Relaxed point defects in Y3La5O12 (P3m1)

Each is one defect in a periodic cell, named by the atoms that it adds and removes. Nearby atoms may have rearranged, and its site needn't be the most stable one. Unless it was free, the lattice is the bulk crystal's, which may come from another functional.

One O vacancy (La15O35Y9, charge +2), loosely relaxed in r2SCAN:
59
Lattice="7.68 0 -6.0194 -3.84 6.6511 -6.0194 3.84 6.6511 6.0194" pbc="T T T"
O 3.816 9.052 -8.48
O 1.93 5.546 -8.244
O 5.747 5.539 -8.227
La 5.628 7.811 -7.641
La 3.802 4.471 -7.518
La 1.931 7.796 -7.543
O 3.92 6.762 -6.116
O 5.732 10.028 -6.08
O 0.072 6.593 -6.05
O 6.026 3.492 -5.728
O 7.691 6.327 -5.72
Y 7.626 2.055 -4.66
Y 5.645 5.674 -4.662
La 3.847 2.247 -4.607
La 7.705 8.843 -4.605
La -0.033 8.86 -4.607
Y -1.903 5.448 -4.48
Y 1.829 5.574 -4.479
Y 3.818 8.88 -4.475
Y 5.76 12.169 -4.473
O 3.771 4.575 -4.089
O -2.01 7.629 -4.086
O 5.761 1.021 -3.995
O 0 4.433 -3.989
O 1.969 7.74 -3.982
O 5.684 7.801 -3.996
O 3.841 11.084 -4.049
O 7.67 11.138 -3.98
O 9.451 5.432 -2.457
O 5.932 5.469 -2.464
O 0.009 2.206 -2.208
O 3.799 2.266 -2.169
O 1.925 5.555 -2.207
O -0.022 8.81 -2.17
O 3.836 8.858 -2.227
O 7.739 8.88 -2.17
O 1.911 12.2 -2.227
La 3.954 4.524 -1.622
La 9.62 7.622 -1.62
La 1.907 1.054 -1.5
La 5.782 7.73 -1.522
La 1.973 7.776 -1.5
La -0.036 11.078 -1.523
La -0.001 4.433 -1.406
La 3.838 11.085 -1.439
La 7.678 4.433 -1.226
O 5.819 3.324 -0.059
O 3.895 6.528 -0.099
O 7.647 6.599 -0.059
O 11.384 6.664 -0.098
O 5.672 9.938 -0.034
O 1.932 10.067 -0.033
O 1.628 3.475 0.301
Y 2.085 5.575 1.363
Y 5.781 5.551 1.544
Y 3.912 8.929 1.539
O 2.077 7.745 1.934
O 3.911 4.478 2.022
O 5.717 7.722 2.039

One O vacancy (La15O35Y9), relaxed in r2SCAN:
59
Lattice="7.68 0 -6.0194 -3.84 6.6511 -6.0194 3.84 6.6511 6.0194" pbc="T T T"
O 5.758 5.493 -8.305
O 1.921 5.566 -8.251
O 3.861 8.89 -8.287
La 5.731 7.682 -7.558
La 3.833 4.453 -7.502
La 1.973 7.759 -7.487
O 3.864 6.617 -6.153
O 5.824 3.356 -6.035
O 0.01 6.573 -6.03
La 3.845 2.224 -4.582
La -0.011 8.868 -4.59
La 7.7 8.85 -4.561
Y 7.688 2.261 -4.508
Y -1.91 5.494 -4.523
Y 1.879 5.521 -4.503
Y 5.756 5.556 -4.524
Y 3.807 8.883 -4.471
Y 5.733 12.214 -4.469
O -2 7.692 -4.054
O 5.849 1.092 -4.031
O 0 4.418 -4.008
O 3.827 4.521 -4.038
O 7.657 4.454 -4.014
O 1.969 7.704 -4.034
O 5.68 7.741 -4.021
O 3.869 11.071 -3.989
O 7.655 11.154 -4.024
O 0.004 2.21 -2.261
O 1.902 5.538 -2.258
O 9.595 5.518 -2.271
O 5.735 5.56 -2.278
O 1.968 12.211 -2.284
O 3.853 2.223 -2.178
O 7.694 8.843 -2.166
O -0.02 8.878 -2.192
O 3.81 8.868 -2.233
La 1.9 1.09 -1.487
La -0.008 4.42 -1.454
La 3.832 4.482 -1.485
La 7.638 4.464 -1.509
La 1.928 7.735 -1.474
La 9.645 7.718 -1.479
La 5.714 7.753 -1.479
La 0.054 11.148 -1.539
La 3.855 11.088 -1.443
O 3.829 6.652 -0.149
O 1.851 3.371 0.013
O 5.821 3.382 -0.013
O -0.019 6.571 -0.029
O 7.658 6.569 0.004
O 1.974 10.043 -0.006
O 5.694 10.007 -0.023
Y 1.903 5.514 1.51
Y 5.823 5.529 1.494
Y 3.846 8.884 1.516
O 3.863 4.532 1.969
O 2.011 7.697 1.977
O 5.691 7.721 1.974
O 3.868 6.655 5.859

One O vacancy (La15O35Y9, charge +1, atomic moments summing to 0.5 μB), loosely relaxed in r2SCAN:
59
Lattice="7.68 0 -6.0194 -3.84 6.6511 -6.0194 3.84 6.6511 6.0194" pbc="T T T"
O 3.833 8.95 -8.372
O 1.926 5.541 -8.259
O 5.752 5.535 -8.265
La 5.687 7.766 -7.562
La 3.825 4.471 -7.508
La 1.943 7.767 -7.514
O 3.894 6.699 -6.139
O 5.711 10.018 -6.058
O 0.048 6.584 -6.04
O 5.93 3.41 -5.897
O 7.664 6.461 -5.895
La 3.845 2.231 -4.604
Y 7.655 2.159 -4.57
Y 5.722 5.594 -4.571
La -0.017 8.866 -4.603
La 7.689 8.856 -4.603
Y -1.901 5.485 -4.495
Y 1.859 5.553 -4.495
Y 3.83 8.889 -4.486
Y 5.747 12.173 -4.486
O 3.808 4.549 -4.067
O -2.006 7.674 -4.066
O 5.807 1.041 -4.009
O -0.002 4.432 -4.002
O 1.986 7.73 -4.009
O 5.679 7.752 -4.008
O 3.84 11.084 -4.018
O 7.672 11.157 -4.008
O 5.829 5.508 -2.352
O 9.532 5.496 -2.353
O 0.01 2.214 -2.246
O 3.821 2.237 -2.186
O 1.917 5.553 -2.245
O -0.009 8.842 -2.188
O 3.834 8.863 -2.24
O 7.708 8.875 -2.186
O 1.917 12.198 -2.239
La 1.895 1.075 -1.489
La 3.88 4.494 -1.543
La 5.754 7.736 -1.493
La 9.63 7.692 -1.543
La 1.959 7.753 -1.487
La -0.022 11.102 -1.493
La -0.001 4.434 -1.435
La 3.841 11.085 -1.441
La 7.68 4.435 -1.338
O 3.857 6.582 -0.122
O 5.82 3.345 -0.04
O 7.667 6.589 -0.038
O 1.954 10.05 -0.021
O 5.676 9.965 -0.021
O 1.754 3.431 0.132
Y 1.98 5.548 1.448
Y 5.783 5.54 1.534
Y 3.88 8.911 1.523
O 3.872 4.508 2.008
O 2.035 7.726 1.954
O 5.701 7.714 2.012
O 3.77 6.671 5.898

One O vacancy (La15O35Y9, charge -2, atomic moments summing to 1 μB), loosely relaxed in r2SCAN:
59
Lattice="7.68 0 -6.0194 -3.84 6.6511 -6.0194 3.84 6.6511 6.0194" pbc="T T T"
O 5.742 5.465 -8.321
O 1.937 5.554 -8.261
O 3.824 8.864 -8.256
La 5.722 7.674 -7.562
La 3.832 4.441 -7.516
La 1.969 7.718 -7.386
O 3.953 6.519 -6.204
O 5.829 3.322 -6.047
O -0.038 6.508 -6.023
O 7.63 6.528 -6.038
O 5.624 10.083 -5.966
La 7.66 8.885 -4.643
La 3.851 2.199 -4.545
Y 7.648 2.253 -4.496
Y -1.81 5.53 -4.512
Y 1.871 5.496 -4.48
Y 5.75 5.551 -4.53
La 0.075 8.832 -4.517
Y 3.85 9.007 -4.48
Y 5.767 12.212 -4.506
O -2.05 7.72 -4.084
O 5.683 7.731 -4.063
O 7.695 11.177 -4.079
O 5.83 1.079 -4.005
O 0.021 4.339 -4.013
O 7.645 4.43 -3.997
O 3.849 4.489 -4.02
O 3.878 11.18 -3.95
O 0.013 2.199 -2.28
O 1.994 5.533 -2.261
O 5.765 5.551 -2.275
O 9.577 5.55 -2.291
O 3.888 8.841 -2.266
O 7.676 8.854 -2.254
O 1.912 12.267 -2.225
O 3.868 2.205 -2.123
O -0.119 8.938 -2.059
La 0.018 4.449 -1.508
La 7.687 4.44 -1.459
La 5.735 7.732 -1.495
La 9.624 7.748 -1.509
La 1.911 7.779 -1.524
La 3.821 11.076 -1.473
La 0.01 11.152 -1.509
La 1.896 1.126 -1.414
La 3.859 4.478 -1.443
O 3.882 6.671 -0.118
O 1.813 3.429 -0.044
O 5.872 3.464 0.021
O 7.748 6.608 -0.049
O 1.991 10.043 -0.039
O 5.702 9.983 -0.034
Y 1.858 5.513 1.489
Y 3.854 8.827 1.49
Y 5.765 5.476 1.555
O 1.977 7.71 1.946
O 3.792 4.555 1.979
O 5.712 7.705 1.991
O 3.771 6.694 5.872

One O vacancy (La15O35Y9, charge -4), loosely relaxed in r2SCAN:
59
Lattice="7.68 0 -6.0194 -3.84 6.6511 -6.0194 3.84 6.6511 6.0194" pbc="T T T"
O 5.735 5.372 -8.36
O 1.949 5.542 -8.287
O 3.811 8.815 -8.243
La 5.764 7.618 -7.682
La 3.823 4.401 -7.567
La 1.975 7.686 -7.378
O 3.961 6.456 -6.246
O 5.763 3.298 -6.076
O 7.572 6.338 -5.951
O 0.053 6.484 -5.979
O 5.517 10.251 -5.917
La 7.66 8.893 -4.797
Y 5.722 5.57 -4.577
Y 5.786 12.227 -4.561
La 3.845 2.215 -4.515
Y 7.638 2.246 -4.491
Y -1.716 5.438 -4.525
La 0.051 8.829 -4.475
Y 3.842 9.116 -4.491
Y 1.894 5.538 -4.426
O -2.124 7.611 -4.222
O 5.662 7.762 -4.17
O 7.707 11.173 -4.156
O 5.805 1.094 -3.96
O 0.157 4.316 -3.963
O 3.838 4.485 -3.993
O 7.538 4.376 -3.948
O 3.855 11.272 -3.938
O 7.687 8.858 -2.36
O -0.006 2.183 -2.297
O 5.747 5.563 -2.301
O 9.5 5.588 -2.349
O 3.954 8.885 -2.311
O 2.079 5.529 -2.188
O 1.882 12.328 -2.182
O 3.86 2.217 -2.025
La 9.594 7.766 -1.564
La -0.048 11.153 -1.625
La 7.676 4.422 -1.481
La 0.038 4.465 -1.526
La 1.974 7.801 -1.538
La 5.781 7.752 -1.547
La 3.805 11.088 -1.504
La 3.915 4.49 -1.359
La 1.858 1.147 -1.34
O -0.046 8.887 -1.346
O 11.308 6.68 -0.214
O 4.085 6.726 -0.121
O 7.739 6.677 -0.081
O 5.741 9.911 -0.077
O 1.688 3.415 0.021
O 5.896 3.454 0.039
O 2.209 10.113 0.094
Y 3.876 8.818 1.449
Y 1.725 5.455 1.472
Y 5.739 5.536 1.577
O 1.977 7.687 1.809
O 3.759 4.653 1.874
O 5.743 7.74 2.075

One O vacancy (La15O35Y9, charge -3, atomic moments summing to 0.5 μB), loosely relaxed in r2SCAN:
59
Lattice="7.68 0 -6.0194 -3.84 6.6511 -6.0194 3.84 6.6511 6.0194" pbc="T T T"
O 5.728 5.364 -8.352
O 1.944 5.538 -8.277
O 3.855 8.838 -8.255
La 3.821 4.398 -7.553
La 5.761 7.586 -7.642
La 1.994 7.695 -7.392
O 3.982 6.462 -6.249
O 5.776 3.289 -6.07
O 7.615 6.382 -5.977
O 0.051 6.507 -5.981
O 5.511 10.255 -5.901
La 7.667 8.903 -4.781
Y 5.74 5.557 -4.577
La 3.841 2.208 -4.536
Y 7.629 2.235 -4.509
Y -1.707 5.469 -4.511
La 0.08 8.796 -4.503
Y 3.861 9.091 -4.51
Y 5.754 12.219 -4.532
Y 1.893 5.563 -4.425
O -2.08 7.674 -4.172
O 5.668 7.762 -4.173
O 7.7 11.189 -4.163
O 5.81 1.087 -3.96
O 0.152 4.324 -3.979
O 7.598 4.38 -3.976
O 3.843 4.482 -4.016
O 3.812 11.252 -3.922
O 7.665 8.854 -2.359
O -0.01 2.192 -2.3
O 5.756 5.561 -2.32
O 9.52 5.567 -2.33
O 3.884 8.875 -2.32
O 2.081 5.528 -2.195
O 1.887 12.292 -2.175
O 3.873 2.198 -2.073
La 5.746 7.749 -1.558
La 9.586 7.777 -1.565
La 7.66 4.439 -1.478
La 0.049 4.468 -1.534
La 1.926 7.778 -1.54
O -0.09 8.955 -1.467
La 3.825 11.087 -1.476
La -0.043 11.219 -1.511
La 1.869 1.159 -1.386
La 3.91 4.464 -1.406
O 11.336 6.726 -0.194
O 4.036 6.655 -0.089
O 7.703 6.668 -0.076
O 5.715 9.882 -0.1
O 1.753 3.411 -0.006
O 5.885 3.453 0.036
O 2.175 10.119 0.088
Y 1.782 5.475 1.47
Y 3.862 8.833 1.451
Y 5.715 5.547 1.573
O 1.975 7.691 1.841
O 3.77 4.555 2
O 5.723 7.73 2.074

One O vacancy (La15O35Y9, charge -1, atomic moments summing to 0.5 μB), relaxed in r2SCAN:
59
Lattice="7.68 0 -6.0194 -3.84 6.6511 -6.0194 3.84 6.6511 6.0194" pbc="T T T"
O 5.779 5.522 -8.32
O 1.934 5.552 -8.269
O 3.811 8.853 -8.241
La 3.845 4.452 -7.529
La 5.692 7.702 -7.499
La 1.942 7.714 -7.405
O 3.901 6.519 -6.184
O 5.843 3.327 -6.043
O 1.882 3.383 -6.028
O -0.052 6.538 -6.041
O 7.634 6.522 -5.999
O 5.654 10.03 -5.998
La 3.856 2.191 -4.556
La 7.656 8.864 -4.606
Y 7.65 2.235 -4.475
Y 1.907 5.427 -4.537
Y -1.878 5.53 -4.529
Y 5.773 5.54 -4.516
La 0.016 8.919 -4.543
Y 3.85 9.001 -4.466
Y 5.771 12.21 -4.512
O -2.015 7.724 -4.059
O 5.678 7.719 -4.055
O 7.695 11.164 -4.055
O 5.835 1.073 -3.996
O -0.003 4.398 -4.016
O 7.659 4.41 -3.982
O 3.858 4.489 -4.002
O 3.891 11.165 -3.973
O 0.02 2.217 -2.272
O 9.587 5.535 -2.274
O 1.907 5.619 -2.336
O 5.772 5.554 -2.265
O 3.916 8.842 -2.257
O -0.092 8.818 -2.153
O 7.687 8.849 -2.224
O 1.905 12.262 -2.239
O 3.855 2.217 -2.145
La 0.011 4.444 -1.484
La 3.829 4.505 -1.492
La 5.752 7.727 -1.472
La 9.64 7.73 -1.496
La 1.964 7.813 -1.472
La 0.02 11.106 -1.531
La 3.817 11.087 -1.488
La 1.902 1.111 -1.437
La 7.683 4.433 -1.448
O 3.843 6.672 -0.155
O 1.871 3.454 -0.052
O 5.823 3.457 0.018
O 7.771 6.597 -0.041
O 1.977 10.024 -0.04
Y 1.848 5.527 1.501
Y 5.769 5.459 1.547
Y 3.852 8.86 1.511
O 3.78 4.564 1.985
O 1.99 7.718 1.962
O 5.701 7.7 1.956
O 3.806 6.655 5.899
